Relaxed structures: amorphous Y0.5Zr0.5O1.5N0.17 on 4H-SiC

The learned potential PET-MAD made the insulator by melting and quenching. DFT then relaxed each cell, the stacks only partly.

A periodic stack with two interfaces, and hydrogen caps where the channel is cut (C120H24N7O61Si120Y17Zr17), relaxed in r2SCAN:
366
Lattice="9.2284 5.328 0 -9.2284 5.328 0 0 0 44.6607" pbc="T T T"
Si 3.122 5.335 0.035
Si 6.139 5.257 0.038
Si 1.573 7.957 0.019
Si 1.516 2.653 0.115
Si 4.569 2.686 0.07
C -0.04 1.787 0.641
C -1.538 4.44 0.578
C 1.556 4.446 0.631
C -4.608 4.473 0.584
C -3.082 7.125 0.592
C 0.002 7.083 0.587
C 3.102 7.114 0.647
C 6.108 7.073 0.589
C -1.519 9.767 0.622
C 1.526 9.767 0.582
C 4.611 4.425 0.702
C -6.164 7.088 0.66
Si -0.015 1.775 2.512
Si -7.693 4.441 2.495
Si -4.612 4.445 2.496
Si -1.537 4.438 2.485
Si 1.538 4.445 2.518
Si 4.614 4.439 2.548
Si -6.152 7.096 2.536
Si -3.074 7.107 2.502
Si -0.002 7.098 2.497
Si 3.087 7.106 2.517
Si 6.141 7.096 2.49
Si -1.531 9.767 2.51
C -1.538 0.888 3.142
C 1.538 0.888 3.142
C -6.152 3.552 3.142
C -3.076 3.552 3.142
C 0 3.552 3.142
C 3.076 3.552 3.142
C 6.152 3.552 3.142
C -4.614 6.216 3.142
C -1.538 6.216 3.142
C 1.538 6.216 3.142
C 4.614 6.216 3.142
C 0 8.88 3.142
Si -1.538 0.888 5.036
Si 1.538 0.888 5.036
Si -6.152 3.552 5.036
Si -3.076 3.552 5.036
Si 0 3.552 5.036
Si 3.076 3.552 5.036
Si 6.152 3.552 5.036
Si -4.614 6.216 5.036
Si -1.538 6.216 5.036
Si 1.538 6.216 5.036
Si 4.614 6.216 5.036
Si 0 8.88 5.036
C -3.076 1.776 5.666
C 0 1.776 5.666
C 3.076 1.776 5.666
C -7.69 4.44 5.666
C -4.614 4.44 5.666
C -1.538 4.44 5.666
C 1.538 4.44 5.666
C 4.614 4.44 5.666
C 7.69 4.44 5.666
C -3.076 7.104 5.666
C 0 7.104 5.666
C 3.076 7.104 5.666
Si -3.076 1.776 7.554
Si 0 1.776 7.554
Si 3.076 1.776 7.554
Si -7.69 4.44 7.554
Si -4.614 4.44 7.554
Si -1.538 4.44 7.554
Si 1.538 4.44 7.554
Si 4.614 4.44 7.554
Si 7.69 4.44 7.554
Si -3.076 7.104 7.554
Si 0 7.104 7.554
Si 3.076 7.104 7.554
C 0 0 8.178
C -4.614 2.664 8.178
C -1.538 2.664 8.178
C 1.538 2.664 8.178
C 4.614 2.664 8.178
C -6.152 5.328 8.178
C -3.076 5.328 8.178
C 0 5.328 8.178
C 3.076 5.328 8.178
C 6.152 5.328 8.178
C -1.538 7.992 8.178
C 1.538 7.992 8.178
Si 0 0 10.071
Si -4.614 2.664 10.071
Si -1.538 2.664 10.071
Si 1.538 2.664 10.071
Si 4.614 2.664 10.071
Si -6.152 5.328 10.071
Si -3.076 5.328 10.071
Si 0 5.328 10.071
Si 3.076 5.328 10.071
Si 6.152 5.328 10.071
Si -1.538 7.992 10.071
Si 1.538 7.992 10.071
C -3.076 1.776 10.702
C 0 1.776 10.702
C 3.076 1.776 10.702
C -7.69 4.44 10.702
C -4.614 4.44 10.702
C -1.538 4.44 10.702
C 1.538 4.44 10.702
C 4.614 4.44 10.702
C 7.69 4.44 10.702
C -3.076 7.104 10.702
C 0 7.104 10.702
C 3.076 7.104 10.702
H -3.076 1.776 11.772
H 0 1.776 11.772
H 3.076 1.776 11.772
H -7.69 4.44 11.772
H -4.614 4.44 11.772
H -1.538 4.44 11.772
H 1.538 4.44 11.772
H 4.614 4.44 11.772
H 7.69 4.44 11.772
H -3.076 7.104 11.772
H 0 7.104 11.772
H 3.076 7.104 11.772
H -3.076 1.776 15.632
H 0 1.776 15.632
H 3.076 1.776 15.632
H -7.69 4.44 15.632
H -4.614 4.44 15.632
H -1.538 4.44 15.632
H 1.538 4.44 15.632
H 4.614 4.44 15.632
H 7.69 4.44 15.632
H -3.076 7.104 15.632
H 0 7.104 15.632
H 3.076 7.104 15.632
C -3.076 1.776 16.702
C 0 1.776 16.702
C 3.076 1.776 16.702
C -7.69 4.44 16.702
C -4.614 4.44 16.702
C -1.538 4.44 16.702
C 1.538 4.44 16.702
C 4.614 4.44 16.702
C 7.69 4.44 16.702
C -3.076 7.104 16.702
C 0 7.104 16.702
C 3.076 7.104 16.702
Si 0 0 17.333
Si -4.614 2.664 17.333
Si -1.538 2.664 17.333
Si 1.538 2.664 17.333
Si 4.614 2.664 17.333
Si -6.152 5.328 17.333
Si -3.076 5.328 17.333
Si 0 5.328 17.333
Si 3.076 5.328 17.333
Si 6.152 5.328 17.333
Si -1.538 7.992 17.333
Si 1.538 7.992 17.333
C 0 0 19.227
C -4.614 2.664 19.227
C -1.538 2.664 19.227
C 1.538 2.664 19.227
C 4.614 2.664 19.227
C -6.152 5.328 19.227
C -3.076 5.328 19.227
C 0 5.328 19.227
C 3.076 5.328 19.227
C 6.152 5.328 19.227
C -1.538 7.992 19.227
C 1.538 7.992 19.227
Si -3.076 1.776 19.85
Si 0 1.776 19.85
Si 3.076 1.776 19.85
Si -7.69 4.44 19.85
Si -4.614 4.44 19.85
Si -1.538 4.44 19.85
Si 1.538 4.44 19.85
Si 4.614 4.44 19.85
Si 7.69 4.44 19.85
Si -3.076 7.104 19.85
Si 0 7.104 19.85
Si 3.076 7.104 19.85
C -3.076 1.776 21.738
C 0 1.776 21.738
C 3.076 1.776 21.738
C -7.69 4.44 21.738
C -4.614 4.44 21.738
C -1.538 4.44 21.738
C 1.538 4.44 21.738
C 4.614 4.44 21.738
C 7.69 4.44 21.738
C -3.076 7.104 21.738
C 0 7.104 21.738
C 3.076 7.104 21.738
Si -1.538 0.888 22.369
Si 1.538 0.888 22.369
Si -6.152 3.552 22.369
Si -3.076 3.552 22.369
Si 0 3.552 22.369
Si 3.076 3.552 22.369
Si 6.152 3.552 22.369
Si -4.614 6.216 22.369
Si -1.538 6.216 22.369
Si 1.538 6.216 22.369
Si 4.614 6.216 22.369
Si 0 8.88 22.369
C -1.538 0.888 24.262
C 1.538 0.888 24.262
C -6.152 3.552 24.262
C -3.076 3.552 24.262
C 0 3.552 24.262
C 3.076 3.552 24.262
C 6.152 3.552 24.262
C -4.614 6.216 24.262
C -1.538 6.216 24.262
C 1.538 6.216 24.262
C 4.614 6.216 24.262
C 0 8.88 24.262
Si -3.073 1.782 24.873
Si 0.011 1.773 24.909
Si -4.619 4.436 24.855
Si -1.532 4.44 24.874
Si 1.536 4.435 24.911
Si 4.611 4.45 24.905
Si 7.688 4.438 24.935
Si -6.146 7.101 24.883
Si -3.078 7.104 24.866
Si 0 7.098 24.89
Si 3.075 7.101 24.894
Si 1.536 9.764 24.906
C -3.058 1.816 26.742
C -4.625 4.428 26.717
C -3.083 7.096 26.731
C 0.041 1.772 26.815
C -1.53 4.444 26.757
C 1.538 4.423 26.828
C 4.605 4.476 26.815
C -6.114 7.091 26.769
C 0 7.081 26.782
C 3.072 7.099 26.782
C 1.54 9.749 26.815
C 7.676 4.432 26.901
Si -3.103 5.31 27.298
Si 1.612 2.639 27.444
Si -4.622 2.675 27.359
Si -1.499 2.677 27.363
Si 4.646 2.691 27.378
Si -6.131 5.301 27.35
Si -0.007 5.309 27.419
Si 6.117 5.416 27.423
Si -1.555 7.918 27.396
Si 1.532 7.958 27.42
Si -9.194 5.335 27.535
Si 3.053 5.345 27.467
O -3.139 5.277 28.921
O -4.573 2.732 28.988
O -1.433 2.724 29.021
O 4.686 2.711 29.013
O -6.063 5.27 29.038
O 1.834 2.521 29.091
O -0.083 5.342 29.111
O 2.875 5.427 29.094
O 6.09 5.704 29.06
O -1.63 7.699 29.052
O 1.471 7.843 29.066
N -9.132 5.351 29.243
Y 7.446 4.309 30.08
Zr -3.086 2.312 30.224
Zr -5.584 6.802 30.199
Zr -1.852 5.894 30.295
Zr 1.539 6.061 30.442
Y 0.252 1.916 30.472
Y 1.609 9.508 30.517
O -1.722 1.148 31.286
O -2.117 4.106 31.307
O -3.809 6.406 31.453
O -0.368 6.539 31.498
N -7.04 6.249 31.58
O 2.185 7.633 31.739
O 6.04 3.858 31.78
O 1.807 4.567 31.778
O -0.292 9.409 31.796
O -4.171 2.603 31.919
Zr -3.339 4.339 32.977
Y 7.206 5.241 33.026
Zr -3.721 7.775 33.083
Y 0.198 7.788 33.222
Zr 3.687 7.433 33.372
O -5.423 4.235 33.558
Zr -7.068 5.925 33.733
O 3.693 2.907 33.763
Zr 1.863 4.264 33.777
O 5.08 5.928 33.914
O 0.974 2.313 34.007
O 1.977 6.441 33.961
N -3.254 6.026 34.239
O -1.997 8.511 34.169
O 0.876 9.83 34.28
O -0.042 4.733 34.472
N -2.84 3.193 34.633
O -1.421 0.92 34.881
Zr -0.757 2.945 35.087
O -6.119 6.12 35.506
O 3.824 7.635 35.515
Zr 5.788 6.667 35.701
Y -4.636 4.481 35.841
O 2.548 4.51 35.776
Zr -2.074 6.656 35.777
O -0.154 7.479 35.814
Y -0.648 9.743 35.993
Y 1.882 6.534 36.233
Y 3.746 2.766 36.281
O 6.499 5.086 36.749
O -3.361 7.69 36.839
O -0.604 2.791 36.991
O -2.543 5.197 37.115
O -3.568 2.227 37.71
O -5.327 4.649 37.879
O 0.001 10.333 37.964
O 2.433 7.293 38.104
O 3.344 1.997 38.197
Y -2.001 3.508 38.488
Y -7.168 5.659 38.706
Y 7.198 5.516 38.779
Y -3.871 6.428 38.813
Zr 3.916 8.132 38.998
O -1.62 1.929 40.007
O -3.52 4.251 39.964
O -6.279 4.085 40.343
O -2.256 7.177 40.294
O 6.192 4.666 40.435
O 4.129 6.778 40.436
O 1.424 0.968 40.693
O 1.917 3.83 40.795
O 0.573 7.285 40.785
N -4.712 6.724 40.86
Y 2.268 5.958 41.406
Zr 2.834 2.248 41.612
Y -0.116 2.378 41.674
Zr -4.546 4.82 41.687
Zr -0.973 6.52 41.708
Zr -3.248 8.505 41.73
Y 1.163 9.416 41.725
Y 5.905 6.728 41.805
N -1.77 2.581 42.902
O -4.614 2.903 42.946
O 0.102 5.255 42.94
O -6.193 5.383 42.948
O -3.028 5.443 42.939
N -1.552 8.011 42.872
O 0.003 0.121 42.97
O 4.422 2.765 43.073
O 6.093 4.986 43.066
O 3.287 5.359 43.093
O 1.689 7.871 43.059
O 1.529 2.57 43.153
Si -0.02 0.04 44.614
Si -1.603 2.647 44.57
Si -4.627 2.703 44.606
Si -6.171 5.338 44.643
Si 0.027 5.291 44.621
Si -3.051 5.352 44.617
Si -1.525 8.008 44.63

A periodic stack with two interfaces, and hydrogen caps where the channel is cut (C120H24N7O61Si120Y17Zr17), relaxed in r2SCAN:
366
Lattice="9.2284 5.328 0 -9.2284 5.328 0 0 0 44.7862" pbc="T T T"
Si -3.096 5.324 0.03
Si -1.531 8.001 0.04
Si 1.514 7.99 0.017
Si 4.555 7.985 0.032
Si -6.176 5.339 0.352
C -0.027 1.807 0.548
C 3.064 1.802 0.578
C 4.579 4.443 0.596
C -7.725 4.462 0.629
C -1.562 4.45 0.615
C 1.522 4.464 0.601
C 7.669 4.465 0.586
C -3.082 7.107 0.617
C 6.121 7.108 0.564
C -4.635 4.441 0.664
C -0.014 7.114 0.654
C 3.046 7.125 0.671
Si -0.014 1.786 2.466
Si 3.073 1.789 2.532
Si -1.537 4.44 2.493
Si 1.532 4.444 2.488
Si 4.611 4.441 2.487
Si 7.683 4.451 2.486
Si -3.07 7.106 2.511
Si -0.001 7.097 2.517
Si 3.071 7.099 2.53
Si 6.15 7.098 2.472
Si 1.526 9.768 2.549
Si -4.611 4.434 2.566
C -1.538 0.888 3.142
C 1.538 0.888 3.142
C -6.152 3.552 3.142
C -3.076 3.552 3.142
C 0 3.552 3.142
C 3.076 3.552 3.142
C 6.152 3.552 3.142
C -4.614 6.216 3.142
C -1.538 6.216 3.142
C 1.538 6.216 3.142
C 4.614 6.216 3.142
C 0 8.88 3.142
Si -1.538 0.888 5.036
Si 1.538 0.888 5.036
Si -6.152 3.552 5.036
Si -3.076 3.552 5.036
Si 0 3.552 5.036
Si 3.076 3.552 5.036
Si 6.152 3.552 5.036
Si -4.614 6.216 5.036
Si -1.538 6.216 5.036
Si 1.538 6.216 5.036
Si 4.614 6.216 5.036
Si 0 8.88 5.036
C -3.076 1.776 5.666
C 0 1.776 5.666
C 3.076 1.776 5.666
C -7.69 4.44 5.666
C -4.614 4.44 5.666
C -1.538 4.44 5.666
C 1.538 4.44 5.666
C 4.614 4.44 5.666
C 7.69 4.44 5.666
C -3.076 7.104 5.666
C 0 7.104 5.666
C 3.076 7.104 5.666
Si -3.076 1.776 7.554
Si 0 1.776 7.554
Si 3.076 1.776 7.554
Si -7.69 4.44 7.554
Si -4.614 4.44 7.554
Si -1.538 4.44 7.554
Si 1.538 4.44 7.554
Si 4.614 4.44 7.554
Si 7.69 4.44 7.554
Si -3.076 7.104 7.554
Si 0 7.104 7.554
Si 3.076 7.104 7.554
C 0 0 8.178
C -4.614 2.664 8.178
C -1.538 2.664 8.178
C 1.538 2.664 8.178
C 4.614 2.664 8.178
C -6.152 5.328 8.178
C -3.076 5.328 8.178
C 0 5.328 8.178
C 3.076 5.328 8.178
C 6.152 5.328 8.178
C -1.538 7.992 8.178
C 1.538 7.992 8.178
Si 0 0 10.071
Si -4.614 2.664 10.071
Si -1.538 2.664 10.071
Si 1.538 2.664 10.071
Si 4.614 2.664 10.071
Si -6.152 5.328 10.071
Si -3.076 5.328 10.071
Si 0 5.328 10.071
Si 3.076 5.328 10.071
Si 6.152 5.328 10.071
Si -1.538 7.992 10.071
Si 1.538 7.992 10.071
C -3.076 1.776 10.702
C 0 1.776 10.702
C 3.076 1.776 10.702
C -7.69 4.44 10.702
C -4.614 4.44 10.702
C -1.538 4.44 10.702
C 1.538 4.44 10.702
C 4.614 4.44 10.702
C 7.69 4.44 10.702
C -3.076 7.104 10.702
C 0 7.104 10.702
C 3.076 7.104 10.702
H -3.076 1.776 11.772
H 0 1.776 11.772
H 3.076 1.776 11.772
H -7.69 4.44 11.772
H -4.614 4.44 11.772
H -1.538 4.44 11.772
H 1.538 4.44 11.772
H 4.614 4.44 11.772
H 7.69 4.44 11.772
H -3.076 7.104 11.772
H 0 7.104 11.772
H 3.076 7.104 11.772
H -3.076 1.776 15.632
H 0 1.776 15.632
H 3.076 1.776 15.632
H -7.69 4.44 15.632
H -4.614 4.44 15.632
H -1.538 4.44 15.632
H 1.538 4.44 15.632
H 4.614 4.44 15.632
H 7.69 4.44 15.632
H -3.076 7.104 15.632
H 0 7.104 15.632
H 3.076 7.104 15.632
C -3.076 1.776 16.702
C 0 1.776 16.702
C 3.076 1.776 16.702
C -7.69 4.44 16.702
C -4.614 4.44 16.702
C -1.538 4.44 16.702
C 1.538 4.44 16.702
C 4.614 4.44 16.702
C 7.69 4.44 16.702
C -3.076 7.104 16.702
C 0 7.104 16.702
C 3.076 7.104 16.702
Si 0 0 17.333
Si -4.614 2.664 17.333
Si -1.538 2.664 17.333
Si 1.538 2.664 17.333
Si 4.614 2.664 17.333
Si -6.152 5.328 17.333
Si -3.076 5.328 17.333
Si 0 5.328 17.333
Si 3.076 5.328 17.333
Si 6.152 5.328 17.333
Si -1.538 7.992 17.333
Si 1.538 7.992 17.333
C 0 0 19.227
C -4.614 2.664 19.227
C -1.538 2.664 19.227
C 1.538 2.664 19.227
C 4.614 2.664 19.227
C -6.152 5.328 19.227
C -3.076 5.328 19.227
C 0 5.328 19.227
C 3.076 5.328 19.227
C 6.152 5.328 19.227
C -1.538 7.992 19.227
C 1.538 7.992 19.227
Si -3.076 1.776 19.85
Si 0 1.776 19.85
Si 3.076 1.776 19.85
Si -7.69 4.44 19.85
Si -4.614 4.44 19.85
Si -1.538 4.44 19.85
Si 1.538 4.44 19.85
Si 4.614 4.44 19.85
Si 7.69 4.44 19.85
Si -3.076 7.104 19.85
Si 0 7.104 19.85
Si 3.076 7.104 19.85
C -3.076 1.776 21.738
C 0 1.776 21.738
C 3.076 1.776 21.738
C -7.69 4.44 21.738
C -4.614 4.44 21.738
C -1.538 4.44 21.738
C 1.538 4.44 21.738
C 4.614 4.44 21.738
C 7.69 4.44 21.738
C -3.076 7.104 21.738
C 0 7.104 21.738
C 3.076 7.104 21.738
Si -1.538 0.888 22.369
Si 1.538 0.888 22.369
Si -6.152 3.552 22.369
Si -3.076 3.552 22.369
Si 0 3.552 22.369
Si 3.076 3.552 22.369
Si 6.152 3.552 22.369
Si -4.614 6.216 22.369
Si -1.538 6.216 22.369
Si 1.538 6.216 22.369
Si 4.614 6.216 22.369
Si 0 8.88 22.369
C -1.538 0.888 24.262
C 1.538 0.888 24.262
C -6.152 3.552 24.262
C -3.076 3.552 24.262
C 0 3.552 24.262
C 3.076 3.552 24.262
C 6.152 3.552 24.262
C -4.614 6.216 24.262
C -1.538 6.216 24.262
C 1.538 6.216 24.262
C 4.614 6.216 24.262
C 0 8.88 24.262
Si -0.001 1.775 24.915
Si -7.69 4.45 24.919
Si -4.605 4.435 24.899
Si -1.534 4.434 24.909
Si 1.539 4.437 24.899
Si 4.611 4.435 24.887
Si 7.7 4.45 24.883
Si -6.155 7.099 24.914
Si -3.076 7.105 24.883
Si 0.012 7.095 24.866
Si 3.081 7.103 24.882
Si 6.154 7.1 24.905
C 0.045 7.084 26.731
C 3.096 7.098 26.746
C -0.002 1.784 26.811
C -4.562 4.426 26.789
C -1.521 4.43 26.821
C 1.551 4.433 26.793
C 4.607 4.421 26.777
C -7.672 4.463 26.826
C 7.72 4.457 26.767
C -6.15 7.084 26.833
C -3.053 7.121 26.773
C 6.158 7.08 26.822
Si -1.463 7.999 27.256
Si 1.53 2.668 27.444
Si -6.083 5.285 27.443
Si 0.025 5.327 27.413
Si 3.079 5.332 27.395
Si 6.148 5.279 27.367
Si -3.034 5.356 27.433
Si -4.618 7.978 27.416
Si 1.578 8 27.378
Si 4.607 7.973 27.414
Si 0.013 0.026 27.531
Si -1.542 2.652 27.455
O -1.288 8.035 28.91
O 6.136 5.122 29.043
O 3.094 5.387 29.031
O 1.619 7.977 28.978
O -1.612 2.606 29.148
O 1.445 2.671 29.089
O -5.877 5.213 29.082
O 0.04 5.343 29.067
O -2.987 5.484 29.069
O 4.556 7.947 29.066
O -4.543 7.951 29.072
N -0.097 0.172 29.274
Zr -2.836 8.218 30.057
Zr 7.521 6.073 30.282
Y -7.243 6.205 30.389
Y 0.386 7.107 30.39
Y -0.026 3.633 30.508
Y -4.082 4.371 30.46
Zr 3.878 6.446 30.505
O -1.745 7.131 31.314
O 5.578 7.283 31.292
O 6.732 4.382 31.455
O 2.524 7.458 31.512
O 1.541 2.534 31.854
O 3.999 4.845 31.918
O 0.475 5.31 31.852
O -1.093 1.728 32.034
O -5.16 5.715 32.024
O -8.078 5.035 32.073
O -2.34 4.318 32.19
Zr -2.88 2.612 33.088
Zr 5.539 4.155 33.086
Y 2.084 4.363 33.092
Y -1.212 6.12 33.115
Y 2.314 8.861 33.222
Zr 0.516 1.18 33.304
O -4.69 3.294 33.767
O 0.593 7.545 33.802
Zr -5.044 6.491 33.906
O -2.975 7.54 33.906
O 3.86 3.242 34.141
O 5.857 5.743 34.083
O 0.472 3.193 34.184
O -6.938 5.923 34.416
O 8.815 5.297 34.61
O 2.185 5.472 35.059
N -2.397 2.874 35.156
O -0.949 5.903 35.465
N -4.159 5.68 35.622
O 2.56 8.592 35.629
Zr 1.079 7.093 35.718
Zr -0.584 3.542 35.824
Zr -4.3 3.424 35.884
Y 7.11 5.888 35.984
Zr -2.659 7.001 36.046
Y 3.884 4.683 36.198
Y -8.06 5.09 36.292
O 5.994 3.68 36.532
N -0.197 1.696 36.572
O 4.89 6.684 36.763
O 0.037 8.549 36.886
O 1.428 6.311 37.699
O -3.421 3.819 37.763
O -0.308 3.935 37.888
N 3.112 3.662 37.995
O -2.174 6.737 38.069
O 7.362 5.795 38.304
O -7.795 5.868 38.394
Zr -0.247 1.775 38.562
Y 6.194 3.736 38.907
Zr 1.607 4.727 38.939
Y 0.009 7.566 38.916
Zr -1.992 4.78 38.97
Y 5.549 7.115 38.956
Y 3.037 1.871 39.21
O 1.196 2.824 39.924
O -1.844 2.856 39.939
O -0.279 5.511 39.938
O 5.293 5.257 39.993
O -4.398 7.872 40.336
O -1.478 8.404 40.442
O 1.327 8.27 40.535
O -3.115 5.126 40.605
O 2.512 5.502 40.606
O 4.426 7.947 40.671
Zr 2.766 7.26 41.712
Y 0.105 3.7 41.818
Y 4.397 4.429 41.769
Y -2.95 6.982 41.773
Zr -3.295 3.484 41.918
Zr -0.021 8.9 42.02
N -1.695 2.832 42.937
O 1.566 2.776 43.081
O 5.979 5.222 43.059
O -0.056 5.364 43.129
O 3.088 5.602 43.144
O -4.511 7.938 43.11
N 1.465 8.063 43.113
O 0.031 10.578 43.084
O -4.821 2.793 43.179
O -3.295 5.241 43.181
O -1.474 7.97 43.167
Si -1.589 2.697 44.645
Si -0.032 0.04 44.727
Si 1.511 2.709 44.694
Si 4.631 2.674 44.743
Si 6.104 5.324 44.664
Si -0.028 5.353 44.74
Si 3.046 5.379 44.777
